Relaxed structures from a DFT study of H at the Σ9 (221)[1-10] symmetric tilt grain boundary in bcc Mo

They can include metastable forms and reference structures, such as a clean host or a free molecule. Learned potentials proposed many of the starting structures, and made any amorphous part.

A periodic cell (1 H and 144 Mo atoms), relaxed in r2SCAN with the first 21 atoms held:
145
Lattice="6.6838 6.6838 0 -6.6838 6.6838 0 0 0 25.7116" pbc="T T T"
Mo -2.228 5.874 0.525
Mo 2.228 5.874 0.525
Mo 0 12.558 0.525
Mo 0 4.36 0.55
Mo -2.228 11.044 0.55
Mo 2.228 11.044 0.55
Mo -2.228 2.847 0.97
Mo 2.228 2.847 0.97
Mo 0 9.531 0.97
Mo 0 1.44 1.784
Mo -2.228 8.124 1.784
Mo 2.228 8.124 1.784
Mo -2.228 5.255 23.908
Mo 2.228 5.255 23.908
Mo 0 11.939 23.908
Mo -4.456 6.87 24.622
Mo 0 6.87 24.622
Mo 4.456 6.87 24.622
Mo 0 1.664 24.924
Mo -2.228 8.348 24.924
Mo 2.228 8.348 24.924
Mo -4.456 6.619 2.276
Mo 0 6.62 2.276
Mo 4.456 6.619 2.278
Mo -2.226 5.059 2.839
Mo 2.227 5.058 2.839
Mo 0 11.741 2.839
Mo 0.001 3.61 3.246
Mo -2.227 10.294 3.247
Mo 2.228 10.294 3.246
Mo -4.455 8.816 3.803
Mo 0 8.816 3.802
Mo 4.455 8.816 3.803
Mo 0 0.666 4.364
Mo -2.229 7.35 4.363
Mo 2.229 7.35 4.364
Mo -4.454 5.848 4.873
Mo 0.001 5.85 4.875
Mo 4.456 5.848 4.873
Mo -2.229 4.358 5.386
Mo 2.23 4.357 5.386
Mo 0.001 11.045 5.387
Mo 0.001 2.877 5.914
Mo -2.226 9.562 5.917
Mo 2.227 9.562 5.917
Mo -4.458 8.08 6.44
Mo 0 8.083 6.436
Mo 4.458 8.081 6.44
Mo -2.228 6.593 6.968
Mo 2.23 6.593 6.969
Mo 0.001 13.274 6.968
Mo -4.45 5.109 7.495
Mo 0.002 5.11 7.493
Mo 4.454 5.108 7.494
Mo -2.223 3.621 8.013
Mo 2.225 3.621 8.012
Mo 0.001 10.306 8.014
Mo 0.001 2.146 8.54
Mo -2.226 8.828 8.534
Mo 2.228 8.829 8.535
Mo -4.461 7.337 9.07
Mo 0.001 7.336 9.059
Mo 4.463 7.337 9.069
Mo -2.228 5.856 9.582
Mo 2.231 5.857 9.581
Mo 0.002 12.526 9.578
Mo 0.003 4.381 10.131
Mo -2.23 11.061 10.145
Mo 2.233 11.062 10.148
Mo 0.001 9.58 10.645
Mo -2.233 2.897 10.655
Mo 2.234 2.898 10.655
Mo 0.002 1.456 11.067
Mo -2.241 8.159 11.062
Mo 2.246 8.16 11.064
Mo -4.465 6.546 11.726
Mo 4.468 6.55 11.722
Mo 0.002 6.606 11.692
Mo -2.23 5.073 12.092
Mo 2.24 5.074 12.086
Mo 0 11.736 12.064
Mo 0.001 3.752 12.908
Mo 0 0.769 13.409
Mo -2.241 2.277 13.396
Mo 2.241 2.279 13.394
Mo -2.217 7.44 13.383
Mo 2.217 7.433 13.386
Mo 0.002 8.989 13.404
Mo -2.239 10.481 13.819
Mo 2.235 10.48 13.823
Mo -0.002 11.866 14.647
H 0.096 4.836 14.659
Mo -2.217 5.171 14.685
Mo 2.2 5.157 14.683
Mo -4.445 6.698 15.114
Mo -0.003 6.733 15.128
Mo 4.444 6.699 15.114
Mo -0.003 1.605 15.71
Mo -2.222 8.279 15.7
Mo 2.217 8.278 15.699
Mo -2.235 3.025 16.128
Mo 2.233 3.02 16.132
Mo -0.003 9.729 16.116
Mo -4.461 4.523 16.661
Mo -0.006 4.512 16.701
Mo 4.454 4.525 16.658
Mo -2.235 5.997 17.229
Mo 2.23 5.997 17.231
Mo -0.003 12.693 17.21
Mo -4.452 7.496 17.735
Mo -0.003 7.511 17.738
Mo 4.447 7.497 17.735
Mo 2.225 8.997 18.25
Mo -0.003 2.302 18.263
Mo -2.23 8.997 18.251
Mo -2.236 3.794 18.786
Mo 2.233 3.795 18.785
Mo -0.003 10.48 18.781
Mo -4.464 5.284 19.297
Mo -0.003 5.281 19.295
Mo 4.459 5.284 19.297
Mo -0.002 0.093 19.836
Mo -2.229 6.777 19.836
Mo 2.225 6.776 19.836
Mo -4.455 8.262 20.359
Mo -0.001 8.262 20.358
Mo 4.452 8.262 20.359
Mo -0.002 3.074 20.873
Mo -2.231 9.759 20.875
Mo 2.226 9.759 20.875
Mo -2.229 4.554 21.389
Mo 2.225 4.554 21.389
Mo -0.002 11.235 21.391
Mo -4.457 6.055 21.937
Mo -0.001 6.056 21.941
Mo 4.454 6.056 21.937
Mo -0.002 0.85 22.447
Mo -2.228 7.535 22.448
Mo 2.225 7.535 22.447
Mo -2.228 2.334 23.016
Mo 2.225 2.333 23.015
Mo -0.002 9.019 23.015
Mo -0.002 3.822 23.496
Mo -2.231 10.506 23.496
Mo 2.227 10.506 23.496

A slab (1 H and 143 Mo atoms), relaxed in r2SCAN with the first 21 atoms held:
144
Lattice="6.6838 6.6838 0 -6.6838 6.6838 0 0 0 37.46" pbc="T T F"
Mo -2.228 5.254 17.166
Mo 2.228 5.254 17.166
Mo 0 11.938 17.166
Mo -4.456 6.879 17.912
Mo 0 6.879 17.912
Mo 4.456 6.879 17.912
Mo 0 1.674 18.195
Mo -2.228 8.359 18.195
Mo 2.228 8.358 18.195
Mo 0 4.345 19.529
Mo -2.228 5.859 19.489
Mo 2.228 5.86 19.489
Mo -2.228 11.029 19.529
Mo 2.228 11.029 19.529
Mo 0 12.543 19.489
Mo -2.228 2.831 19.951
Mo 2.228 2.831 19.951
Mo 0 9.515 19.951
Mo 0 1.417 20.765
Mo -2.228 8.102 20.765
Mo 2.228 8.101 20.765
Mo 0 0.929 6.494
Mo -2.228 7.612 6.494
Mo 2.228 7.612 6.494
Mo -2.228 2.35 6.952
Mo 2.228 2.35 6.952
Mo 0 9.033 6.952
Mo 0 3.864 7.424
Mo -2.228 10.548 7.424
Mo 2.228 10.548 7.424
Mo -2.228 5.33 7.859
Mo 2.228 5.33 7.859
Mo 0 12.014 7.859
Mo -4.456 6.792 8.299
Mo 0 6.792 8.299
Mo 4.456 6.792 8.299
Mo 0 1.588 8.868
Mo -2.228 8.272 8.868
Mo 2.228 8.272 8.868
Mo -2.228 3.066 9.406
Mo 2.228 3.066 9.406
Mo 0 9.749 9.406
Mo -4.456 4.556 9.911
Mo 0 4.556 9.911
Mo 4.456 4.556 9.911
Mo -2.228 6.049 10.45
Mo 2.228 6.049 10.45
Mo 0 12.733 10.45
Mo -4.456 7.539 10.977
Mo 0 7.539 10.977
Mo 4.456 7.539 10.977
Mo 0 2.344 11.538
Mo -2.228 9.028 11.538
Mo 2.228 9.028 11.538
Mo -2.228 3.833 12.051
Mo 2.228 3.833 12.051
Mo 0 10.517 12.051
Mo -4.456 5.326 12.56
Mo 0 5.326 12.56
Mo 4.456 5.326 12.56
Mo 0 0.123 13.098
Mo -2.228 6.807 13.099
Mo 2.228 6.807 13.098
Mo -4.456 8.284 13.627
Mo 0 8.284 13.627
Mo 4.456 8.284 13.627
Mo 0 3.094 14.129
Mo -2.228 9.778 14.129
Mo 2.228 9.778 14.129
Mo -2.228 4.568 14.645
Mo 2.228 4.568 14.645
Mo 0 11.252 14.645
Mo -4.456 6.059 15.197
Mo 0 6.059 15.197
Mo 4.456 6.059 15.197
Mo 0 0.858 15.713
Mo -2.228 7.542 15.712
Mo 2.228 7.542 15.712
Mo -2.228 2.339 16.265
Mo 2.228 2.339 16.265
Mo 0 9.023 16.265
Mo 0 3.827 16.749
Mo -2.228 10.511 16.749
Mo 2.228 10.511 16.748
Mo -4.454 6.59 21.265
Mo -0.001 6.591 21.267
Mo 4.454 6.589 21.264
Mo -2.231 5.025 21.813
Mo 2.23 5.026 21.813
Mo 0 11.711 21.816
Mo -0.001 3.578 22.233
Mo -2.225 10.259 22.229
Mo 2.224 10.259 22.228
Mo -4.457 8.781 22.791
Mo 0.001 8.78 22.795
Mo 4.456 8.78 22.792
Mo -0.001 0.632 23.334
Mo -2.227 7.314 23.349
Mo 2.227 7.314 23.348
Mo 0 5.809 23.841
Mo -4.462 5.815 23.852
Mo 4.461 5.816 23.854
Mo -2.236 4.328 24.361
Mo 2.233 4.329 24.36
Mo 0 11.009 24.37
Mo 0 2.84 24.892
Mo -2.228 9.534 24.893
Mo 2.228 9.533 24.895
Mo -4.462 8.039 25.407
Mo 0.001 8.044 25.417
Mo 4.46 8.039 25.407
Mo -2.225 6.553 25.929
Mo 2.222 6.557 25.931
Mo -0.001 13.225 25.962
Mo 0 5.048 26.476
Mo -4.465 5.056 26.496
Mo 4.46 5.059 26.493
Mo -2.227 3.568 27.009
Mo 2.23 3.571 27.009
Mo -0.006 10.255 27.026
Mo -2.247 8.773 27.533
Mo 2.245 8.768 27.541
Mo -0.001 2.068 27.561
Mo -4.449 7.264 28.056
Mo -0.01 7.294 28.065
Mo 4.455 7.261 28.055
Mo -2.228 5.791 28.576
Mo 2.219 5.804 28.584
Mo -0.006 12.461 28.678
Mo -0.002 4.322 29.142
Mo -2.204 11 29.133
Mo 2.211 11.011 29.124
Mo -2.225 2.874 29.597
Mo 2.219 2.884 29.6
Mo -0.01 9.532 29.588
Mo -0.006 1.383 30.011
Mo -2.287 8.069 30.023
Mo 2.282 8.058 30.042
Mo -4.404 6.609 30.47
Mo -0.046 6.579 30.514
Mo 4.402 6.595 30.487
Mo 2.226 5.124 30.937
Mo -2.203 5.121 30.952
H 0.697 8.392 31.096

A slab (1 H and 144 Mo atoms), relaxed in r2SCAN with the first 21 atoms held:
145
Lattice="6.6838 6.6838 0 -6.6838 6.6838 0 0 0 37.46" pbc="T T F"
Mo -2.228 5.254 17.166
Mo 2.228 5.254 17.166
Mo 0 11.938 17.166
Mo -4.456 6.879 17.912
Mo 0 6.879 17.912
Mo 4.456 6.879 17.912
Mo 0 1.674 18.195
Mo -2.228 8.359 18.195
Mo 2.228 8.358 18.195
Mo 0 4.345 19.529
Mo -2.228 5.859 19.489
Mo 2.228 5.86 19.489
Mo -2.228 11.029 19.529
Mo 2.228 11.029 19.529
Mo 0 12.543 19.489
Mo -2.228 2.831 19.951
Mo 2.228 2.831 19.951
Mo 0 9.515 19.951
Mo 0 1.417 20.765
Mo -2.228 8.102 20.765
Mo 2.228 8.101 20.765
H -0.681 10.858 6.335
Mo -0.008 0.946 6.481
Mo -2.243 7.612 6.501
Mo 2.213 7.615 6.489
Mo 2.222 2.341 6.944
Mo 0.044 9.057 6.942
Mo -2.213 2.346 6.955
Mo 0.007 3.862 7.424
Mo -2.253 10.532 7.415
Mo 2.264 10.546 7.433
Mo 0.001 12.027 7.812
Mo -2.218 5.333 7.857
Mo 2.224 5.328 7.859
Mo -4.451 6.789 8.301
Mo 0 6.791 8.298
Mo 4.446 6.79 8.313
Mo 0.002 1.582 8.869
Mo -2.225 8.278 8.864
Mo 2.232 8.266 8.87
Mo -2.226 3.063 9.411
Mo 2.222 3.063 9.412
Mo 0.008 9.751 9.404
Mo -4.456 4.56 9.911
Mo 0 4.555 9.914
Mo 4.454 4.556 9.908
Mo 0.003 12.731 10.442
Mo -2.228 6.05 10.451
Mo 2.223 6.049 10.453
Mo -4.455 7.538 10.978
Mo -0.002 7.539 10.977
Mo 4.457 7.536 10.976
Mo 0 2.343 11.54
Mo -2.227 9.031 11.534
Mo 2.228 9.028 11.537
Mo -2.228 3.831 12.051
Mo 2.229 3.831 12.052
Mo -0.001 10.517 12.051
Mo -4.457 5.325 12.559
Mo -0.001 5.325 12.561
Mo 4.455 5.325 12.557
Mo 0 0.123 13.097
Mo -2.228 6.807 13.099
Mo 2.229 6.806 13.097
Mo -4.456 8.284 13.627
Mo -0.001 8.284 13.627
Mo 4.456 8.283 13.628
Mo 0 3.094 14.13
Mo -2.228 9.777 14.129
Mo 2.228 9.777 14.128
Mo -2.228 4.567 14.646
Mo 2.229 4.568 14.646
Mo -0.001 11.252 14.644
Mo -4.456 6.059 15.196
Mo 0 6.059 15.197
Mo 4.456 6.059 15.197
Mo 0 0.857 15.712
Mo -2.228 7.542 15.712
Mo 2.228 7.542 15.712
Mo -2.228 2.339 16.264
Mo 2.228 2.338 16.265
Mo 0.001 9.022 16.264
Mo 0 3.827 16.749
Mo -2.227 10.512 16.749
Mo 2.228 10.511 16.748
Mo -4.456 6.591 21.27
Mo 0 6.591 21.27
Mo 4.456 6.591 21.27
Mo -2.228 5.025 21.813
Mo 2.228 5.025 21.813
Mo 0 11.709 21.813
Mo 0 3.574 22.231
Mo -2.228 10.258 22.231
Mo 2.228 10.258 22.231
Mo -4.456 8.778 22.796
Mo 0 8.778 22.796
Mo 4.456 8.778 22.796
Mo 0 0.629 23.35
Mo -2.228 7.313 23.35
Mo 2.228 7.313 23.349
Mo -4.456 5.81 23.847
Mo -0.001 5.81 23.847
Mo 4.455 5.81 23.847
Mo -2.229 4.325 24.363
Mo 2.227 4.325 24.363
Mo -0.001 11.009 24.363
Mo -0.001 2.848 24.899
Mo -2.229 9.532 24.899
Mo 2.227 9.532 24.899
Mo -4.457 8.042 25.414
Mo -0.001 8.042 25.414
Mo 4.455 8.041 25.414
Mo -2.229 6.549 25.931
Mo 2.227 6.549 25.931
Mo -0.001 13.233 25.931
Mo -4.457 5.06 26.486
Mo -0.001 5.06 26.486
Mo 4.455 5.06 26.486
Mo -2.229 3.57 27.018
Mo 2.227 3.57 27.018
Mo -0.001 10.254 27.018
Mo -0.001 2.081 27.551
Mo -2.229 8.765 27.551
Mo 2.227 8.765 27.551
Mo -4.457 7.27 28.061
Mo -0.001 7.27 28.061
Mo 4.455 7.27 28.061
Mo -2.229 5.794 28.597
Mo 2.227 5.794 28.597
Mo -0.001 12.478 28.597
Mo -0.001 4.313 29.168
Mo -2.229 10.997 29.168
Mo 2.227 10.997 29.168
Mo -2.229 2.855 29.606
Mo 2.227 2.855 29.606
Mo -0.001 9.539 29.606
Mo -0.001 1.388 30.042
Mo -2.229 8.072 30.042
Mo 2.227 8.072 30.042
Mo -4.457 6.561 30.513
Mo -0.001 6.561 30.513
Mo 4.455 6.561 30.513
Mo -2.229 5.134 30.969
Mo 2.227 5.134 30.969
Mo -0.001 11.818 30.969

A slab (1 H and 144 Mo atoms), relaxed in r2SCAN with the first 21 atoms held:
145
Lattice="6.6838 6.6838 0 -6.6838 6.6838 0 0 0 37.46" pbc="T T F"
Mo -2.228 5.254 17.166
Mo 2.228 5.254 17.166
Mo 0 11.938 17.166
Mo -4.456 6.879 17.912
Mo 0 6.879 17.912
Mo 4.456 6.879 17.912
Mo 0 1.674 18.195
Mo -2.228 8.359 18.195
Mo 2.228 8.358 18.195
Mo 0 4.345 19.529
Mo -2.228 5.859 19.489
Mo 2.228 5.86 19.489
Mo -2.228 11.029 19.529
Mo 2.228 11.029 19.529
Mo 0 12.543 19.489
Mo -2.228 2.831 19.951
Mo 2.228 2.831 19.951
Mo 0 9.515 19.951
Mo 0 1.417 20.765
Mo -2.228 8.102 20.765
Mo 2.228 8.101 20.765
H -3.646 8.335 5.327
Mo -0.048 0.904 6.481
Mo 2.227 7.599 6.503
Mo -2.261 7.66 6.458
Mo 2.206 2.32 6.884
Mo -2.234 2.342 6.955
Mo 0.011 9.024 6.957
Mo 0.013 3.847 7.424
Mo -2.215 10.54 7.441
Mo 2.231 10.553 7.427
Mo -2.229 5.339 7.85
Mo 2.223 5.307 7.868
Mo 0 12.01 7.863
Mo -4.46 6.803 8.294
Mo 0.006 6.779 8.31
Mo 4.454 6.786 8.31
Mo 0.003 1.591 8.861
Mo -2.236 8.278 8.851
Mo 2.229 8.267 8.873
Mo -2.23 3.064 9.409
Mo 2.219 3.079 9.443
Mo 0.003 9.741 9.408
Mo -4.455 4.554 9.911
Mo -0.001 4.553 9.913
Mo 4.456 4.554 9.913
Mo -2.23 6.049 10.44
Mo 2.227 6.051 10.456
Mo 0.001 12.731 10.451
Mo -4.455 7.539 10.971
Mo -0.003 7.537 10.978
Mo 4.458 7.538 10.977
Mo -0.003 2.342 11.541
Mo -2.224 9.023 11.537
Mo 2.228 9.028 11.541
Mo 2.228 3.827 12.043
Mo -2.229 3.833 12.051
Mo -0.001 10.517 12.051
Mo -4.456 5.327 12.559
Mo -0.001 5.325 12.56
Mo 4.457 5.323 12.563
Mo 0.001 0.124 13.098
Mo -2.23 6.806 13.097
Mo 2.228 6.805 13.098
Mo -4.455 8.285 13.628
Mo 0 8.284 13.628
Mo 4.455 8.284 13.629
Mo 0.001 3.095 14.127
Mo -2.229 9.777 14.128
Mo 2.228 9.778 14.13
Mo -2.228 4.567 14.646
Mo 0.001 11.251 14.646
Mo 2.227 4.57 14.651
Mo -4.456 6.059 15.197
Mo 0 6.059 15.197
Mo 4.457 6.059 15.198
Mo 0.001 0.858 15.712
Mo -2.228 7.542 15.713
Mo 2.228 7.542 15.714
Mo -2.227 2.339 16.264
Mo 2.228 2.339 16.265
Mo 0 9.023 16.265
Mo 2.228 10.511 16.749
Mo -0.001 3.827 16.751
Mo -2.227 10.511 16.75
Mo -4.455 6.591 21.269
Mo 0 6.591 21.27
Mo 4.456 6.591 21.27
Mo -2.227 5.026 21.813
Mo 2.228 5.026 21.812
Mo 0.001 11.71 21.813
Mo 0.001 3.574 22.231
Mo -2.227 10.258 22.231
Mo 2.229 10.258 22.231
Mo -4.455 8.779 22.796
Mo 0 8.778 22.796
Mo 4.457 8.778 22.796
Mo 0.001 0.63 23.349
Mo -2.227 7.314 23.349
Mo 2.229 7.314 23.349
Mo -4.455 5.811 23.847
Mo 0.001 5.811 23.847
Mo 4.457 5.811 23.847
Mo -2.227 4.326 24.363
Mo 2.229 4.326 24.363
Mo 0.001 11.01 24.363
Mo 0.001 2.849 24.899
Mo -2.227 9.533 24.899
Mo 2.229 9.533 24.899
Mo -4.455 8.042 25.414
Mo 0.001 8.042 25.414
Mo 4.457 8.042 25.414
Mo -2.227 6.55 25.931
Mo 2.229 6.55 25.931
Mo 0.001 13.234 25.931
Mo -4.454 5.061 26.486
Mo 0.001 5.061 26.486
Mo 4.457 5.061 26.486
Mo -2.226 3.57 27.018
Mo 2.229 3.571 27.018
Mo 0.002 10.254 27.018
Mo 0.002 2.082 27.551
Mo -2.226 8.766 27.551
Mo 2.229 8.766 27.551
Mo -4.454 7.271 28.061
Mo 0.002 7.271 28.061
Mo 4.458 7.271 28.061
Mo -2.226 5.795 28.597
Mo 2.23 5.795 28.597
Mo 0.002 12.479 28.597
Mo 0.002 4.314 29.168
Mo -2.226 10.998 29.168
Mo 2.23 10.998 29.167
Mo -2.226 2.856 29.606
Mo 2.23 2.856 29.606
Mo 0.002 9.54 29.606
Mo 0.002 1.389 30.042
Mo -2.226 8.073 30.042
Mo 2.23 8.073 30.042
Mo -4.454 6.562 30.512
Mo 0.002 6.562 30.512
Mo 4.458 6.562 30.512
Mo -2.226 5.135 30.969
Mo 2.23 5.135 30.969
Mo 0.002 11.819 30.969

A slab (1 H and 144 Mo atoms), relaxed in r2SCAN with the first 21 atoms held:
145
Lattice="6.6838 6.6838 0 -6.6838 6.6838 0 0 0 37.46" pbc="T T F"
Mo -2.228 5.254 17.166
Mo 2.228 5.254 17.166
Mo 0 11.938 17.166
Mo -4.456 6.879 17.912
Mo 0 6.879 17.912
Mo 4.456 6.879 17.912
Mo 0 1.674 18.195
Mo -2.228 8.359 18.195
Mo 2.228 8.358 18.195
Mo 0 4.345 19.529
Mo -2.228 5.859 19.489
Mo 2.228 5.86 19.489
Mo -2.228 11.029 19.529
Mo 2.228 11.029 19.529
Mo 0 12.543 19.489
Mo -2.228 2.831 19.951
Mo 2.228 2.831 19.951
Mo 0 9.515 19.951
Mo 0 1.417 20.765
Mo -2.228 8.102 20.765
Mo 2.228 8.101 20.765
Mo 0 0.929 6.494
Mo -2.228 7.613 6.494
Mo 2.228 7.613 6.494
Mo -2.228 2.35 6.952
Mo 2.228 2.35 6.952
Mo 0 9.034 6.952
Mo 0 3.865 7.424
Mo -2.228 10.549 7.424
Mo 2.228 10.549 7.424
Mo -2.228 5.331 7.859
Mo 2.228 5.331 7.859
Mo 0 12.015 7.859
Mo -4.456 6.792 8.299
Mo 0 6.792 8.299
Mo 4.456 6.792 8.299
Mo 0 1.588 8.869
Mo -2.228 8.272 8.869
Mo 2.228 8.272 8.869
Mo -2.228 3.066 9.407
Mo 2.228 3.066 9.406
Mo 0 9.75 9.407
Mo -4.456 4.557 9.911
Mo 0 4.557 9.911
Mo 4.456 4.557 9.911
Mo -2.228 6.05 10.45
Mo 2.228 6.05 10.45
Mo 0 12.733 10.45
Mo -4.456 7.539 10.978
Mo 0 7.539 10.978
Mo 4.456 7.539 10.978
Mo 0 2.344 11.538
Mo -2.228 9.028 11.538
Mo 2.228 9.028 11.538
Mo -2.228 3.833 12.051
Mo 2.228 3.833 12.051
Mo 0 10.517 12.051
Mo -4.456 5.326 12.56
Mo 0 5.326 12.56
Mo 4.456 5.326 12.56
Mo 0 0.123 13.099
Mo -2.228 6.807 13.099
Mo 2.228 6.807 13.099
Mo -4.456 8.284 13.627
Mo 0 8.284 13.627
Mo 4.456 8.284 13.627
Mo 0 3.094 14.129
Mo -2.228 9.778 14.129
Mo 2.228 9.778 14.129
Mo -2.228 4.568 14.645
Mo 2.228 4.568 14.645
Mo 0 11.252 14.645
Mo -4.456 6.059 15.197
Mo 0 6.059 15.197
Mo 4.456 6.059 15.197
Mo 0 0.858 15.712
Mo -2.228 7.542 15.712
Mo 2.228 7.542 15.712
Mo -2.228 2.338 16.265
Mo 2.228 2.339 16.265
Mo 0 9.022 16.265
Mo 0 3.828 16.749
Mo -2.228 10.511 16.749
Mo 2.228 10.511 16.749
Mo -4.456 6.59 21.271
Mo 0 6.591 21.27
Mo 4.456 6.59 21.27
Mo -2.228 5.026 21.811
Mo 2.228 5.025 21.812
Mo -0.001 11.709 21.813
Mo 0.001 3.574 22.231
Mo -2.228 10.257 22.231
Mo 2.227 10.258 22.231
Mo -4.456 8.778 22.795
Mo 0 8.778 22.795
Mo 4.455 8.78 22.791
Mo -2.229 7.314 23.349
Mo -0.001 0.629 23.351
Mo 2.228 7.314 23.352
Mo -4.456 5.811 23.847
Mo -0.001 5.811 23.845
Mo 4.456 5.812 23.847
Mo -2.229 4.323 24.363
Mo 2.229 4.327 24.364
Mo -0.002 11.008 24.365
Mo 0.001 2.847 24.896
Mo -2.228 9.533 24.9
Mo 2.226 9.532 24.899
Mo -4.457 8.042 25.414
Mo -0.002 8.042 25.414
Mo 4.456 8.036 25.422
Mo 2.224 6.548 25.929
Mo -2.229 6.55 25.929
Mo 0.003 13.229 25.932
Mo -4.459 5.059 26.487
Mo 0.001 5.06 26.487
Mo 4.457 5.062 26.493
Mo -2.23 3.573 27.013
Mo 2.228 3.569 27.018
Mo -0.002 10.255 27.029
Mo -0.001 2.08 27.549
Mo 2.227 8.763 27.549
Mo -2.227 8.764 27.551
Mo 4.445 7.286 28.023
Mo -4.454 7.263 28.059
Mo -0.002 7.269 28.058
Mo -2.227 5.791 28.593
Mo 2.23 5.799 28.604
Mo -0.009 12.486 28.613
Mo -0.002 4.311 29.158
Mo -2.232 11.01 29.17
Mo 2.231 10.987 29.158
Mo -2.234 2.834 29.598
Mo 2.228 2.853 29.601
Mo -0.003 9.549 29.615
Mo 0.012 1.382 30.024
Mo -2.226 8.079 30.039
Mo 2.239 8.056 30.042
Mo -4.449 6.554 30.508
Mo -0.005 6.554 30.51
Mo 4.434 6.533 30.578
Mo -2.228 5.123 30.959
Mo 2.184 5.11 30.984
Mo -0.04 11.868 31.005
H 5.259 5.859 32.138

A slab (1 H and 144 Mo atoms), relaxed in r2SCAN with the first 21 atoms held:
145
Lattice="6.6838 6.6838 0 -6.6838 6.6838 0 0 0 37.46" pbc="T T F"
Mo -2.228 5.254 17.166
Mo 2.228 5.254 17.166
Mo 0 11.938 17.166
Mo -4.456 6.879 17.912
Mo 0 6.879 17.912
Mo 4.456 6.879 17.912
Mo 0 1.674 18.195
Mo -2.228 8.359 18.195
Mo 2.228 8.358 18.195
Mo 0 4.345 19.529
Mo -2.228 5.859 19.489
Mo 2.228 5.86 19.489
Mo -2.228 11.029 19.529
Mo 2.228 11.029 19.529
Mo 0 12.543 19.489
Mo -2.228 2.831 19.951
Mo 2.228 2.831 19.951
Mo 0 9.515 19.951
Mo 0 1.417 20.765
Mo -2.228 8.102 20.765
Mo 2.228 8.101 20.765
H -2.973 9.388 5.823
Mo -0.013 0.93 6.488
Mo -2.185 7.641 6.505
Mo 2.234 7.611 6.497
Mo 2.184 2.366 6.929
Mo -2.232 2.35 6.959
Mo 0.036 9.037 6.956
Mo 0 3.868 7.419
Mo -2.218 10.571 7.38
Mo 2.231 10.558 7.421
Mo -2.228 5.33 7.852
Mo 2.22 5.332 7.862
Mo -0.005 12.017 7.857
Mo -4.453 6.807 8.283
Mo 0.003 6.788 8.304
Mo 4.459 6.79 8.309
Mo -0.006 1.588 8.875
Mo -2.229 8.282 8.864
Mo 2.227 8.273 8.876
Mo -2.232 3.068 9.413
Mo 2.219 3.073 9.405
Mo 0.001 9.757 9.405
Mo -4.457 4.563 9.911
Mo -0.005 4.559 9.915
Mo 4.456 4.56 9.908
Mo -2.232 6.054 10.448
Mo 2.227 6.051 10.452
Mo 0.001 12.736 10.451
Mo -4.455 7.545 10.974
Mo -0.004 7.542 10.977
Mo 4.453 7.54 10.98
Mo -0.002 2.346 11.54
Mo -2.231 9.035 11.537
Mo 2.225 9.03 11.539
Mo 2.226 3.834 12.049
Mo -2.232 3.835 12.053
Mo -0.003 10.52 12.051
Mo -4.458 5.329 12.56
Mo -0.003 5.328 12.559
Mo 4.456 5.327 12.559
Mo -0.002 0.125 13.098
Mo -2.231 6.809 13.099
Mo 2.226 6.809 13.099
Mo -4.457 8.286 13.627
Mo -0.002 8.286 13.626
Mo 4.454 8.287 13.628
Mo 0 3.096 14.129
Mo -2.23 9.779 14.127
Mo 2.226 9.78 14.13
Mo -2.229 4.57 14.645
Mo 2.227 4.57 14.645
Mo -0.001 11.254 14.645
Mo -4.457 6.061 15.197
Mo -0.001 6.061 15.197
Mo 4.455 6.061 15.197
Mo -0.001 0.859 15.712
Mo -2.229 7.543 15.712
Mo 2.227 7.543 15.712
Mo -2.228 2.339 16.265
Mo 2.228 2.34 16.265
Mo -0.001 9.023 16.265
Mo -0.001 3.828 16.748
Mo -2.228 10.512 16.748
Mo 2.227 10.512 16.748
Mo -4.456 6.59 21.27
Mo 0 6.59 21.27
Mo 4.456 6.59 21.27
Mo -2.228 5.024 21.813
Mo 2.228 5.024 21.813
Mo 0 11.708 21.813
Mo 0 3.573 22.231
Mo -2.228 10.257 22.231
Mo 2.228 10.257 22.231
Mo -4.455 8.777 22.796
Mo 0.001 8.777 22.796
Mo 4.456 8.777 22.796
Mo 0 0.628 23.35
Mo -2.228 7.312 23.349
Mo 2.228 7.311 23.35
Mo -4.455 5.809 23.847
Mo 0 5.809 23.847
Mo 4.456 5.809 23.847
Mo -2.227 4.323 24.363
Mo 2.228 4.323 24.363
Mo 0.001 11.007 24.363
Mo 0 2.846 24.899
Mo -2.227 9.53 24.899
Mo 2.229 9.53 24.899
Mo -4.455 8.04 25.414
Mo 0.001 8.04 25.414
Mo 4.457 8.039 25.414
Mo -2.227 6.547 25.931
Mo 2.229 6.547 25.932
Mo 0.001 13.231 25.932
Mo -4.455 5.058 26.486
Mo 0.001 5.058 26.486
Mo 4.457 5.058 26.486
Mo -2.227 3.567 27.019
Mo 2.229 3.567 27.019
Mo 0.001 10.251 27.019
Mo 0.001 2.078 27.551
Mo -2.227 8.762 27.551
Mo 2.229 8.762 27.551
Mo -4.455 7.268 28.061
Mo 0.001 7.267 28.061
Mo 4.457 7.268 28.061
Mo -2.227 5.792 28.597
Mo 2.229 5.792 28.597
Mo 0.001 12.475 28.597
Mo 0.001 4.31 29.168
Mo -2.227 10.994 29.168
Mo 2.229 10.994 29.168
Mo -2.227 2.852 29.606
Mo 2.229 2.852 29.606
Mo 0.001 9.536 29.606
Mo 0.001 1.385 30.042
Mo -2.227 8.069 30.042
Mo 2.229 8.069 30.042
Mo -4.455 6.558 30.513
Mo 0.001 6.558 30.513
Mo 4.457 6.558 30.513
Mo -2.227 5.131 30.969
Mo 2.229 5.131 30.969
Mo 0.001 11.814 30.969
